Relaxed structures from a DFT study of an O vacancy in amorphous In-Ga oxide (In:Ga = 1:5)

They can include metastable forms and reference structures, such as a clean host or a free molecule. Learned potentials proposed many of the starting structures, and made any amorphous part.

A periodic cell (Ga60In12O107, charge +2), relaxed in HSE06:
179
Lattice="12.9408 0 0 0 12.9408 0 0 0 12.9408" pbc="T T T"
Ga 4.47 10.835 0.113
O 9.627 12.319 0.093
In 12.147 8.208 0.174
O 4.277 12.65 0.175
Ga 6.148 5.426 0.25
O 5.963 8.464 0.39
Ga 10.068 1.183 0.464
O 5.763 2.012 0.496
O 2.967 2.269 0.546
Ga 7.858 8.246 0.458
O 8.279 1.758 0.579
O 8.391 9.967 0.631
O 7.554 4.34 0.828
O 1.042 8.44 0.951
O 0.254 3.362 1.191
O 0.049 6.076 1.161
O 11.759 0.535 1.343
O 11.743 10.693 1.284
In 2.61 0.409 1.398
Ga 5.625 0.365 1.366
O 10.57 2.729 1.409
Ga 9.439 4.187 1.37
O 10.498 8.179 1.358
O 7.073 12.166 1.382
Ga 1.935 6.789 1.49
Ga 2.025 3.446 1.641
O 2.857 5.095 1.649
Ga 7.034 2.738 1.804
O 8.094 6.996 1.759
O 1.431 11.743 1.787
O 5.551 6.137 1.926
O 4.572 10.354 1.933
Ga 5.009 8.449 2.031
In 2.187 9.829 1.96
In 9.866 10.029 2.122
Ga 12.236 2.132 2.203
O 10.475 5.455 2.193
Ga 12.598 12.089 2.212
O 3.266 8 2.309
O 1.036 1.261 2.727
O 4.31 0.205 2.779
Ga 4.34 4.962 2.811
Ga 9.76 7.143 2.797
O 5.402 3.432 2.899
Ga 12.263 5.835 2.894
O 6.622 1.191 2.951
O 8.478 3.286 3.001
Ga 6.949 6.769 3.223
O 9.58 11.729 3.243
Ga 7.829 12.565 3.214
O 1.262 6.589 3.445
O 2.315 3.352 3.504
O 6.111 8.386 3.546
Ga 4.842 11.432 3.472
O 9.112 8.812 3.687
O 11.394 7.217 3.835
O 1.13 9.621 3.794
Ga 5.181 1.927 4.045
O 11.426 2.186 3.98
O 6.602 11.381 4.012
O 12.318 11.794 4.006
Ga 9.583 2.224 4.181
O 12.793 4.574 4.189
O 8.623 6.177 4.208
Ga 1.901 1.672 4.351
Ga 1.747 4.954 4.413
O 3.562 5.452 4.405
Ga 1.723 8.044 4.53
O 8.639 0.723 4.632
O 6.165 5.761 4.617
O 3.586 10.844 4.554
In 7.484 4.205 4.655
In 7.494 9.624 4.821
Ga 0.979 11.21 4.817
Ga 10.646 11.464 4.887
O 3.712 1.504 5.131
O 1.661 12.904 5.215
Ga 12.291 3.179 5.308
Ga 11.704 8.198 5.31
O 6.223 2.724 5.411
O 3.333 8.248 5.388
O 9.189 3.43 5.525
In 4.634 6.702 5.616
O 1.047 2.543 5.829
O 11.502 9.971 5.751
O 8.931 10.899 5.779
Ga 8.9 6.816 5.897
O 0.429 7.642 5.912
Ga 3.524 9.993 6.196
O 7.495 7.912 6.281
Ga 8.68 12.657 6.295
O 10.65 12.82 6.282
Ga 3.063 0.211 6.377
O 1.593 5.084 6.36
O 1.625 10.488 6.363
O 6.823 0.051 6.522
O 10.39 7.705 6.629
O 6.016 9.943 6.726
Ga 6.728 1.863 6.905
O 11.434 3.311 6.915
O 4.037 11.771 7.039
Ga 1.967 3.433 7.225
O 9.143 5.547 7.254
Ga 0.644 6.38 7.252
Ga 5.814 11.678 7.337
Ga 9.566 3.692 7.354
O 4.457 6.56 7.647
In 10.595 9.643 7.658
Ga 7.057 8.839 7.826
O 8.035 2.756 7.881
O 3.686 3.556 7.914
O 2.66 1.076 8.031
O 3.183 9.193 7.953
Ga 1.499 9.938 8.07
Ga 10.814 12.866 8.13
O 12.037 6.115 8.34
O 8.931 12.802 8.269
O 5.748 1.869 8.44
Ga 10.223 6.524 8.422
O 8.553 9.79 8.362
O 12.805 9.239 8.554
Ga 12.058 3.036 8.685
O 0.909 3.455 8.732
Ga 4.536 4.999 8.651
O 1.56 6.976 8.731
Ga 3.33 7.553 8.906
O 11.05 11.233 8.932
O 11.804 1.173 9.014
Ga 4.061 1.927 9.108
O 6.405 11.593 9.082
O 10.403 3.702 9.181
O 6.328 4.754 9.16
O 1.435 11.345 9.319
Ga 8.26 11.407 9.265
O 6.596 7.899 9.386
O 10.482 8.191 9.421
Ga 6.93 2.978 9.478
Ga 2.22 0.004 9.589
In 12.741 7.48 9.822
O 9.031 5.966 9.904
O 3.777 5.917 10.026
Ga 7.182 6.193 9.967
O 4.028 0.124 10.063
In 12.629 10.613 10.246
Ga 1.446 3.062 10.547
O 3.608 8.509 10.526
O 1.198 1.137 10.636
O 3.317 2.836 10.567
Ga 5.53 12.183 10.62
O 8.207 2.811 10.809
Ga 9.606 9.16 10.816
Ga 12.249 1.089 10.895
O 5.775 2.344 10.941
O 12.457 3.119 10.938
Ga 9.998 3.167 10.915
O 8.567 10.683 10.928
In 5.524 8.428 11.225
O 0.625 8.819 11.204
Ga 9.91 6.237 11.523
O 12.304 12.248 11.51
O 10.571 1.556 11.633
O 11.749 6.62 11.567
O 5.543 10.562 11.592
O 7.01 12.835 11.577
O 1.576 4.556 11.685
Ga 3.192 5.453 11.705
O 6.523 6.48 11.686
O 11.141 9.764 11.705
O 8.935 7.783 11.9
Ga 2.31 8.594 11.924
Ga 7.196 1.725 12.008
Ga 4.384 2.709 12.196
O 10.171 4.554 12.286
O 4.633 4.548 12.518
In 12.556 4.646 12.563
O 2.746 6.95 12.642
Ga 11.146 11.422 12.643
Ga 7.946 11.579 12.701
O 2.865 10.063 12.831

A periodic cell (Ga60In12O107, charge +2), relaxed in r2SCAN:
179
Lattice="12.9408 0 0 0 12.9408 0 0 0 12.9408" pbc="T T T"
O 9.574 12.39 0.136
O 2.948 2.19 0.232
Ga 6.137 5.434 0.225
In 12.203 8.193 0.184
Ga 10.116 1.26 0.333
O 8.411 2.004 0.292
O 6.027 8.683 0.252
O 5.806 1.975 0.37
Ga 5.054 10.412 0.355
Ga 7.839 8.403 0.476
O 8.623 10.022 0.7
O 7.554 4.391 0.806
O 6.487 11.592 0.929
O 1.121 8.479 1.003
O 11.771 0.638 1.143
O 0.033 6.086 1.149
Ga 5.598 0.276 1.2
O 10.686 2.882 1.225
O 0.426 3.293 1.212
Ga 9.405 4.204 1.28
O 11.839 10.85 1.346
O 1.461 12.002 1.398
O 10.683 8.199 1.546
Ga 2.213 3.201 1.6
Ga 1.936 6.785 1.588
Ga 7.118 2.642 1.651
O 2.783 4.98 1.823
O 8.055 7.164 1.789
In 2.184 10.075 1.834
O 5.513 6.103 1.859
Ga 12.18 2.204 2.171
O 10.396 5.487 2.158
In 10.057 10.092 2.227
O 4.411 10.449 2.218
Ga 12.739 12.382 2.225
O 7.119 0.869 2.36
O 3.061 8.066 2.721
O 5.531 3.378 2.804
Ga 4.405 4.917 2.8
Ga 12.173 5.833 2.849
Ga 9.695 7.169 2.842
O 4.617 0.362 2.875
O 8.476 3.244 2.908
O 0.578 1.144 2.982
Ga 6.758 6.883 3.101
O 2.867 2.584 3.224
O 9.646 11.824 3.365
O 1.124 6.606 3.459
Ga 8.006 12.692 3.469
Ga 4.41 8.987 3.551
Ga 5.028 11.651 3.553
O 1.233 9.779 3.745
O 6.145 8.481 3.776
O 9.268 8.873 3.79
Ga 4.642 2.027 3.905
O 11.245 2.217 3.928
O 12.853 4.39 3.959
O 11.289 7.025 4.01
O 6.799 11.408 4.015
O 12.295 11.796 3.961
O 8.405 6.241 4.177
Ga 1.827 1.401 4.316
Ga 9.468 2.342 4.251
In 7.237 4.167 4.412
O 3.405 5.037 4.437
Ga 1.577 5.064 4.444
O 5.874 5.728 4.407
Ga 1.775 8.133 4.374
O 4.15 10.516 4.689
O 8.575 0.857 4.897
In 7.621 9.641 4.86
Ga 10.719 11.566 4.949
Ga 0.722 11.058 5.007
O 6.041 2.594 5.177
Ga 12.266 3.077 5.193
O 3.578 1.36 5.325
O 3.461 8.164 5.297
Ga 11.698 8.22 5.321
O 1.569 12.715 5.296
O 9.008 3.659 5.439
O 1.054 2.559 5.693
In 4.399 6.362 5.694
O 11.682 10.042 5.747
Ga 8.859 6.801 5.863
O 0.478 7.708 5.862
O 9.061 10.898 5.936
O 1.447 5.124 6.337
O 7.551 8.01 6.328
Ga 3.735 9.904 6.419
O 1.746 10.32 6.358
O 10.692 12.871 6.379
Ga 2.902 0.13 6.514
Ga 8.716 12.682 6.506
O 10.343 7.787 6.596
O 6.823 12.875 6.571
Ga 6.6 1.786 6.683
O 11.345 3.236 6.773
O 5.779 9.916 6.926
Ga 1.902 3.447 7.131
Ga 0.567 6.473 7.248
O 3.946 11.745 7.169
Ga 9.464 3.722 7.264
O 9.138 5.597 7.265
Ga 5.731 11.709 7.508
In 10.295 9.725 7.564
O 7.96 2.664 7.69
O 4.412 6.44 7.689
O 3.595 3.535 7.835
Ga 6.96 8.832 7.875
O 3.187 9.027 8.011
O 2.45 1.044 8.108
Ga 1.496 9.79 8.069
O 5.619 1.863 8.243
Ga 10.892 12.818 8.24
O 11.99 6.151 8.343
Ga 10.19 6.621 8.432
O 8.325 9.956 8.397
O 8.998 12.824 8.423
Ga 12.009 2.919 8.503
O 0.817 3.481 8.648
O 12.882 9.034 8.644
Ga 4.493 4.88 8.7
O 1.596 6.764 8.748
O 11.132 11.127 8.846
O 12.016 1.104 9.022
Ga 3.322 7.43 8.995
Ga 3.976 1.858 9.058
O 10.406 3.601 9.09
O 6.312 4.684 9.072
O 6.299 11.819 9.214
Ga 6.867 2.884 9.273
O 6.553 7.783 9.341
O 1.403 11.219 9.291
O 10.324 8.289 9.359
Ga 8.094 11.526 9.429
Ga 2.18 12.806 9.591
O 9.025 5.932 9.897
Ga 7.164 6.098 9.944
In 12.884 7.321 9.934
O 3.957 0.141 10.024
O 3.832 5.845 10.089
In 12.595 10.476 10.255
Ga 1.459 3.389 10.447
O 3.222 2.886 10.458
O 8.124 2.84 10.62
O 3.564 8.379 10.595
O 5.692 2.277 10.777
Ga 9.899 3.166 10.824
Ga 9.61 9.158 10.862
Ga 5.367 12.234 10.89
O 1.353 0.703 11.04
Ga 12.347 1.059 10.964
O 8.581 10.68 10.99
O 12.716 2.962 11.09
In 5.555 8.417 11.152
O 0.69 8.744 11.325
O 5.532 10.493 11.436
O 12.166 12.189 11.423
O 10.586 1.582 11.477
O 1.486 4.899 11.534
Ga 9.88 6.247 11.519
O 7.099 12.855 11.492
O 6.5 6.422 11.646
O 11.72 6.619 11.577
Ga 3.218 5.535 11.793
O 11.148 9.738 11.777
Ga 7.199 1.73 11.853
O 8.94 7.79 11.957
Ga 4.407 2.711 12.081
Ga 2.404 8.602 12.078
O 10.167 4.532 12.187
O 4.595 4.511 12.551
In 12.545 4.556 12.645
Ga 7.955 11.533 12.667
Ga 11.114 11.451 12.711
O 4.376 12.596 12.757
In 2.375 0.178 12.859
O 2.894 6.965 12.865
O 3.186 10.033 12.901

A periodic cell (Ga60In12O107, charge +2), relaxed in HSE06:
179
Lattice="12.9408 0 0 0 12.9408 0 0 0 12.9408" pbc="T T T"
O 9.578 12.389 0.111
O 2.943 2.187 0.243
Ga 6.148 5.428 0.237
In 12.207 8.199 0.174
O 6.044 8.688 0.228
Ga 10.112 1.258 0.326
O 8.4 1.982 0.294
O 5.8 1.97 0.388
Ga 5.059 10.406 0.352
Ga 7.85 8.399 0.473
O 8.628 10.021 0.685
O 7.565 4.376 0.807
O 6.488 11.588 0.915
O 1.106 8.481 1.014
O 0.033 6.075 1.146
Ga 5.599 0.267 1.205
O 11.757 0.638 1.155
O 10.655 2.87 1.244
O 0.406 3.288 1.221
Ga 9.399 4.204 1.323
O 11.828 10.862 1.327
O 1.46 11.998 1.395
O 10.686 8.204 1.523
Ga 2.194 3.193 1.605
Ga 1.924 6.793 1.583
Ga 7.127 2.622 1.652
O 2.77 4.97 1.816
O 8.052 7.166 1.79
In 2.187 10.07 1.824
O 5.536 6.067 1.892
Ga 12.16 2.197 2.177
O 10.398 5.493 2.163
In 10.06 10.096 2.2
O 4.42 10.443 2.217
Ga 12.737 12.38 2.219
O 7.127 0.854 2.36
O 3.063 8.075 2.713
O 5.521 3.371 2.835
Ga 4.384 4.894 2.781
Ga 12.174 5.842 2.844
Ga 9.699 7.181 2.833
O 4.636 0.349 2.891
O 8.455 3.243 2.928
O 0.561 1.146 2.994
Ga 6.78 6.865 3.127
O 2.857 2.577 3.223
O 9.649 11.808 3.361
O 1.133 6.62 3.453
Ga 4.418 8.981 3.542
Ga 8.015 12.684 3.472
Ga 5.041 11.634 3.553
O 1.267 9.796 3.743
O 6.149 8.467 3.775
O 9.274 8.89 3.755
Ga 4.628 2.009 3.915
O 11.233 2.257 3.935
O 12.858 4.419 3.971
O 11.303 7.053 3.985
O 6.81 11.398 4.016
O 12.303 11.778 3.951
O 8.429 6.264 4.172
Ga 1.807 1.411 4.329
Ga 9.459 2.35 4.268
In 7.193 4.124 4.428
Ga 1.582 5.093 4.447
O 3.411 5.064 4.424
Ga 1.785 8.145 4.364
O 5.923 5.733 4.475
O 4.17 10.498 4.689
In 7.643 9.632 4.825
O 8.588 0.846 4.893
Ga 10.724 11.558 4.939
Ga 0.74 11.069 4.998
O 6.027 2.555 5.197
Ga 12.263 3.107 5.193
O 3.548 1.364 5.326
O 3.462 8.155 5.29
Ga 11.696 8.22 5.318
O 1.55 12.729 5.315
O 8.965 3.653 5.454
O 1.042 2.578 5.701
In 4.41 6.37 5.688
O 11.662 10.034 5.738
Ga 8.85 6.803 5.864
O 0.476 7.711 5.851
O 9.054 10.893 5.921
O 1.445 5.143 6.335
O 7.563 8.038 6.32
Ga 3.739 9.904 6.419
O 1.747 10.326 6.357
O 10.689 12.856 6.367
Ga 2.889 0.136 6.523
Ga 8.717 12.669 6.499
O 10.338 7.789 6.584
O 6.828 12.877 6.596
Ga 6.595 1.781 6.716
O 11.329 3.246 6.767
O 5.747 9.908 6.964
Ga 1.891 3.475 7.132
O 3.951 11.754 7.145
Ga 0.567 6.496 7.248
Ga 9.448 3.732 7.271
O 9.145 5.608 7.267
In 10.264 9.73 7.54
Ga 5.728 11.702 7.514
O 7.948 2.676 7.709
O 4.407 6.431 7.679
O 3.574 3.541 7.853
Ga 6.954 8.834 7.871
O 3.178 9.019 8.003
O 2.454 1.024 8.13
Ga 1.501 9.797 8.068
Ga 10.901 12.805 8.223
O 5.608 1.893 8.266
O 11.995 6.184 8.345
Ga 10.195 6.637 8.429
O 8.308 9.973 8.373
O 9.012 12.807 8.413
Ga 11.998 2.908 8.487
O 0.802 3.478 8.643
Ga 4.497 4.881 8.697
O 1.598 6.765 8.746
O 12.905 9.027 8.661
O 11.157 11.11 8.799
O 12.004 1.102 9.015
Ga 3.324 7.424 8.987
Ga 3.963 1.855 9.068
O 10.407 3.595 9.088
O 6.312 4.698 9.089
O 6.301 11.832 9.215
Ga 6.863 2.902 9.294
O 6.566 7.788 9.347
O 10.287 8.31 9.332
O 1.409 11.212 9.297
Ga 8.092 11.527 9.419
Ga 2.191 12.791 9.613
O 9.033 5.941 9.9
In 12.907 7.327 9.939
O 3.965 0.14 10.036
Ga 7.173 6.107 9.958
O 3.816 5.83 10.081
In 12.592 10.475 10.236
Ga 1.461 3.403 10.435
O 3.211 2.87 10.471
O 8.133 2.829 10.625
O 3.583 8.358 10.592
O 5.698 2.302 10.803
Ga 9.905 3.17 10.825
Ga 9.611 9.156 10.859
Ga 5.37 12.229 10.894
Ga 12.354 1.056 10.956
O 8.578 10.677 10.976
O 1.354 0.654 11.066
O 12.746 2.944 11.102
In 5.565 8.423 11.145
O 0.703 8.751 11.326
O 5.513 10.49 11.43
O 12.141 12.185 11.387
O 10.604 1.598 11.485
O 1.484 4.899 11.53
Ga 9.903 6.249 11.513
O 7.088 12.856 11.498
O 11.731 6.654 11.565
O 6.5 6.417 11.655
Ga 3.218 5.536 11.791
O 11.154 9.739 11.756
Ga 7.195 1.728 11.856
O 8.949 7.786 11.951
Ga 4.405 2.717 12.098
Ga 2.416 8.602 12.063
O 10.216 4.537 12.168
O 4.593 4.519 12.56
In 12.56 4.545 12.645
Ga 7.957 11.534 12.657
Ga 11.112 11.45 12.688
O 4.37 12.591 12.772
In 2.383 0.18 12.874
O 2.872 6.962 12.857
O 3.195 10.012 12.91

A periodic cell (Ga60In12O107, charge +2), relaxed in r2SCAN:
179
Lattice="12.9408 0 0 0 12.9408 0 0 0 12.9408" pbc="T T T"
O 3.189 9.91 0.037
In 12.176 8.179 0.144
O 9.601 12.489 0.108
O 3.013 2.209 0.245
Ga 6.062 5.504 0.249
O 5.955 8.827 0.242
O 4.21 12.521 0.325
O 5.835 1.903 0.401
O 8.535 2.142 0.39
Ga 4.93 10.649 0.404
Ga 7.736 8.459 0.466
Ga 10.213 1.296 0.605
O 8.633 10.044 0.565
Ga 1.895 3.569 0.708
O 0.101 3.236 0.767
O 7.394 4.367 0.755
O 6.574 11.62 0.923
O 12.924 6.127 0.998
O 1.058 8.523 1.031
Ga 5.662 0.243 1.329
Ga 9.242 4.099 1.27
O 11.721 10.822 1.27
In 2.707 0.501 1.434
O 11.864 0.771 1.442
O 10.589 8.168 1.434
Ga 1.831 6.821 1.568
Ga 6.839 2.73 1.802
O 2.587 4.902 1.777
O 7.957 7.198 1.785
O 1.374 11.921 1.773
O 10.454 2.753 1.946
O 5.435 6.067 1.93
In 2.216 10.028 1.922
O 10.285 5.465 2.038
In 9.942 10.042 2.147
Ga 12.555 12.216 2.187
Ga 12.392 2.454 2.397
O 4.362 10.639 2.368
O 7.046 0.91 2.492
O 1.268 1.719 2.687
Ga 4.264 4.813 2.667
Ga 12.089 5.738 2.668
Ga 9.655 7.14 2.797
O 3.102 8.126 2.757
O 4.399 0.544 2.9
O 5.228 3.24 2.866
O 8.219 3.36 2.936
Ga 6.712 6.87 3.164
O 9.652 11.79 3.293
O 12.917 4.205 3.386
O 1.113 6.616 3.392
Ga 4.495 9.124 3.507
Ga 8.005 12.702 3.537
O 11.343 7.009 3.845
O 6.187 8.518 3.786
O 9.262 8.896 3.761
Ga 9.672 2.429 3.852
O 1.264 9.713 3.925
Ga 4.864 11.962 4.016
O 12.359 12.019 4.036
O 11.455 1.94 4.106
O 6.738 11.483 4.115
Ga 1.492 4.932 4.19
O 3.335 5.182 4.239
O 8.498 6.286 4.209
Ga 4.663 1.989 4.337
Ga 1.673 1.442 4.436
Ga 1.913 8.032 4.392
O 5.99 5.74 4.547
In 7.407 4.272 4.625
O 8.794 0.932 4.794
O 4.153 10.451 4.845
Ga 10.756 11.435 4.848
O 2.067 12.627 4.777
In 7.648 9.683 4.882
O 2.997 2.592 5.003
Ga 0.81 11.143 4.976
Ga 11.873 8.166 5.163
O 6.102 2.746 5.335
O 9.279 3.635 5.251
O 3.585 8.082 5.354
O 4.604 0.334 5.462
O 11.822 10.02 5.615
In 4.364 6.194 5.693
O 0.594 7.611 5.849
Ga 11.862 1.752 5.858
Ga 9.078 6.859 5.876
O 9.226 11.04 5.91
O 0.732 1.944 5.977
O 1.352 4.858 6.107
O 7.747 8.029 6.342
O 11.009 0.126 6.414
O 10.568 7.808 6.439
Ga 2.999 12.628 6.446
Ga 8.896 12.815 6.411
Ga 4.135 9.659 6.519
O 7.038 12.933 6.581
O 1.49 11.198 6.692
Ga 6.658 1.792 6.751
Ga 1.976 3.175 6.856
O 6.075 9.899 6.865
O 11.252 3 7.07
Ga 9.517 3.67 7.075
Ga 0.614 6.234 7.139
O 9.214 5.539 7.225
O 4.077 11.441 7.396
Ga 5.866 11.757 7.366
O 8.013 2.778 7.655
O 3.685 3.439 7.689
O 4.313 6.347 7.699
In 10.747 9.531 7.652
Ga 7.228 8.815 7.906
O 3.06 8.967 7.873
O 2.663 0.848 7.96
Ga 1.58 10.042 8.081
O 12.027 6.012 8.251
O 9.123 12.854 8.326
Ga 10.986 12.879 8.318
O 5.797 1.792 8.373
O 1.014 3.381 8.508
O 12.915 9.218 8.548
O 8.685 9.816 8.462
Ga 4.408 4.773 8.734
Ga 10.213 6.007 8.719
O 1.498 6.742 8.688
Ga 12.103 3.193 8.771
Ga 4.042 1.854 8.862
Ga 3.217 7.38 8.948
O 11.219 11.18 8.9
O 6.266 4.702 9.107
O 6.506 11.693 9.083
O 11.798 1.291 9.19
Ga 6.991 2.946 9.34
O 10.482 4.057 9.296
Ga 8.326 11.48 9.288
O 6.541 7.893 9.355
O 10.507 8.044 9.421
O 1.606 11.229 9.565
In 12.707 7.437 9.736
Ga 2.3 12.898 9.667
Ga 6.992 6.172 9.988
O 4.087 0.27 10.104
O 3.702 5.811 10.062
O 8.832 5.902 10.051
O 3.457 2.95 10.316
In 12.71 10.554 10.334
Ga 1.581 3.098 10.352
O 8.383 2.538 10.504
O 3.502 8.389 10.519
Ga 5.563 12.255 10.626
O 1.29 1.192 10.652
O 12.63 3.341 10.702
Ga 9.618 9.129 10.755
O 5.954 2.53 10.923
Ga 9.995 3.211 10.913
O 8.68 10.746 10.938
Ga 12.374 1.141 10.993
In 5.466 8.586 11.16
O 0.636 8.687 11.274
O 5.415 10.653 11.437
O 11.628 6.567 11.489
O 12.259 12.27 11.507
O 7.124 12.924 11.474
Ga 9.748 6.268 11.642
O 6.316 6.532 11.672
O 11.152 9.761 11.695
Ga 3.258 5.51 11.785
Ga 7.339 1.783 11.947
O 10.875 1.85 11.852
O 1.733 4.413 11.871
O 8.858 7.852 11.926
Ga 2.367 8.602 12.037
Ga 4.489 2.68 12.052
O 10.063 4.541 12.331
In 12.416 4.713 12.369
O 4.569 4.499 12.622
Ga 11.032 11.443 12.6
Ga 7.962 11.592 12.614
O 2.745 6.922 12.807

A periodic cell (Ga60In12O107, charge +2), relaxed in HSE06:
179
Lattice="12.9408 0 0 0 12.9408 0 0 0 12.9408" pbc="T T T"
O 3.175 9.906 0.033
O 9.621 12.484 0.116
Ga 6.062 5.498 0.235
In 12.192 8.175 0.164
O 5.97 8.826 0.197
O 3.016 2.217 0.268
O 4.202 12.524 0.333
O 5.834 1.894 0.394
O 8.544 2.15 0.362
Ga 4.916 10.652 0.378
Ga 7.738 8.454 0.461
Ga 10.212 1.296 0.61
O 8.639 10.037 0.557
Ga 1.899 3.579 0.715
O 7.386 4.36 0.748
O 0.105 3.255 0.786
O 6.569 11.608 0.879
O 12.916 6.125 1.004
O 1.054 8.522 1.054
Ga 5.669 0.227 1.317
Ga 9.23 4.098 1.267
O 11.736 10.848 1.338
In 2.719 0.506 1.447
O 10.607 8.169 1.445
O 11.864 0.773 1.46
Ga 1.822 6.822 1.566
Ga 6.827 2.719 1.79
O 2.596 4.916 1.769
O 7.952 7.212 1.793
O 1.389 11.934 1.805
O 10.442 2.746 1.947
O 5.442 6.057 1.922
In 2.213 10.034 1.913
O 10.272 5.461 2.04
In 9.944 10.035 2.136
Ga 12.573 12.24 2.237
O 4.362 10.642 2.344
Ga 12.394 2.459 2.403
O 7.064 0.888 2.46
O 1.26 1.714 2.704
Ga 4.261 4.821 2.674
Ga 12.072 5.738 2.668
Ga 9.65 7.14 2.799
O 3.102 8.149 2.762
O 4.411 0.544 2.899
O 5.226 3.245 2.866
O 8.203 3.347 2.913
Ga 6.709 6.873 3.162
O 9.658 11.777 3.275
O 12.92 4.225 3.393
O 1.121 6.633 3.394
Ga 4.5 9.146 3.482
Ga 8.012 12.684 3.526
O 9.252 8.899 3.745
Ga 9.665 2.411 3.822
O 6.174 8.513 3.789
O 11.33 7.004 3.851
O 1.271 9.737 3.929
Ga 4.873 11.972 4.022
O 11.454 1.959 4.106
O 6.738 11.476 4.102
O 12.358 12.021 4.077
Ga 1.48 4.964 4.209
O 3.327 5.187 4.245
O 8.486 6.279 4.209
Ga 4.657 1.994 4.335
Ga 1.903 8.056 4.386
Ga 1.674 1.463 4.451
O 5.982 5.736 4.538
In 7.382 4.259 4.582
O 8.796 0.923 4.772
O 4.16 10.453 4.83
Ga 10.742 11.407 4.844
O 2.064 12.654 4.805
In 7.65 9.674 4.867
O 3.001 2.6 5.01
Ga 0.834 11.164 4.981
O 9.253 3.621 5.197
Ga 11.834 8.156 5.183
O 6.102 2.742 5.327
O 3.554 8.089 5.368
O 4.604 0.345 5.453
O 11.77 9.998 5.633
In 4.365 6.225 5.671
O 0.565 7.607 5.841
Ga 11.858 1.743 5.853
Ga 9.061 6.841 5.882
O 9.182 11.065 5.853
O 0.724 1.97 5.982
O 1.332 4.873 6.122
O 7.723 8.007 6.322
O 11.001 0.131 6.416
Ga 8.883 12.814 6.397
O 10.538 7.79 6.464
Ga 4.125 9.664 6.508
Ga 3.013 12.642 6.454
O 7.026 12.934 6.585
Ga 6.632 1.785 6.747
O 1.507 11.192 6.691
Ga 1.96 3.198 6.87
O 6.058 9.883 6.862
Ga 9.484 3.608 6.996
O 11.222 2.972 7.08
Ga 0.599 6.258 7.147
O 9.217 5.472 7.193
O 4.09 11.443 7.376
Ga 5.88 11.732 7.368
O 8.002 2.752 7.643
O 3.659 3.446 7.716
O 4.3 6.347 7.676
In 10.753 9.499 7.71
Ga 7.23 8.808 7.883
O 3.068 8.979 7.884
O 2.672 0.838 7.974
Ga 1.592 10.056 8.093
O 12.002 6.063 8.268
O 9.123 12.84 8.308
Ga 10.979 12.867 8.308
O 5.779 1.824 8.367
O 8.668 9.847 8.361
O 0.994 3.37 8.52
O 12.934 9.243 8.556
Ga 4.423 4.789 8.714
Ga 10.229 5.819 8.691
O 1.47 6.77 8.692
Ga 12.1 3.123 8.782
Ga 4.032 1.857 8.877
Ga 3.202 7.376 8.937
O 11.223 11.184 8.915
O 6.279 4.713 9.104
O 6.522 11.693 9.079
O 11.803 1.258 9.2
Ga 6.982 2.948 9.337
O 10.515 4.011 9.342
O 6.562 7.894 9.347
Ga 8.342 11.452 9.261
O 10.567 8.213 9.516
O 1.606 11.232 9.578
In 12.679 7.479 9.744
Ga 2.316 12.89 9.68
O 3.673 5.792 10.039
O 8.881 5.951 10.013
Ga 7.024 6.181 9.976
O 4.102 0.261 10.098
O 3.447 2.929 10.338
In 12.706 10.564 10.343
Ga 1.58 3.083 10.36
O 8.373 2.555 10.5
O 3.523 8.36 10.518
O 1.301 1.181 10.649
Ga 5.579 12.248 10.616
O 12.642 3.299 10.729
O 5.951 2.533 10.923
Ga 9.681 9.171 10.869
O 8.681 10.738 10.922
Ga 12.39 1.14 11.002
Ga 9.985 3.188 10.955
In 5.483 8.59 11.131
O 0.64 8.698 11.279
O 5.373 10.648 11.409
O 11.655 6.558 11.494
O 12.3 12.279 11.531
O 7.129 12.921 11.474
Ga 9.783 6.277 11.622
O 6.349 6.52 11.658
Ga 3.245 5.511 11.77
O 11.201 9.806 11.79
Ga 7.333 1.78 11.937
O 10.879 1.83 11.859
O 1.728 4.409 11.875
O 8.892 7.843 11.952
Ga 2.376 8.6 12.016
Ga 4.484 2.684 12.054
O 10.066 4.551 12.324
In 12.431 4.709 12.368
O 4.565 4.51 12.6
Ga 7.986 11.592 12.606
Ga 11.103 11.488 12.667
O 2.715 6.919 12.79
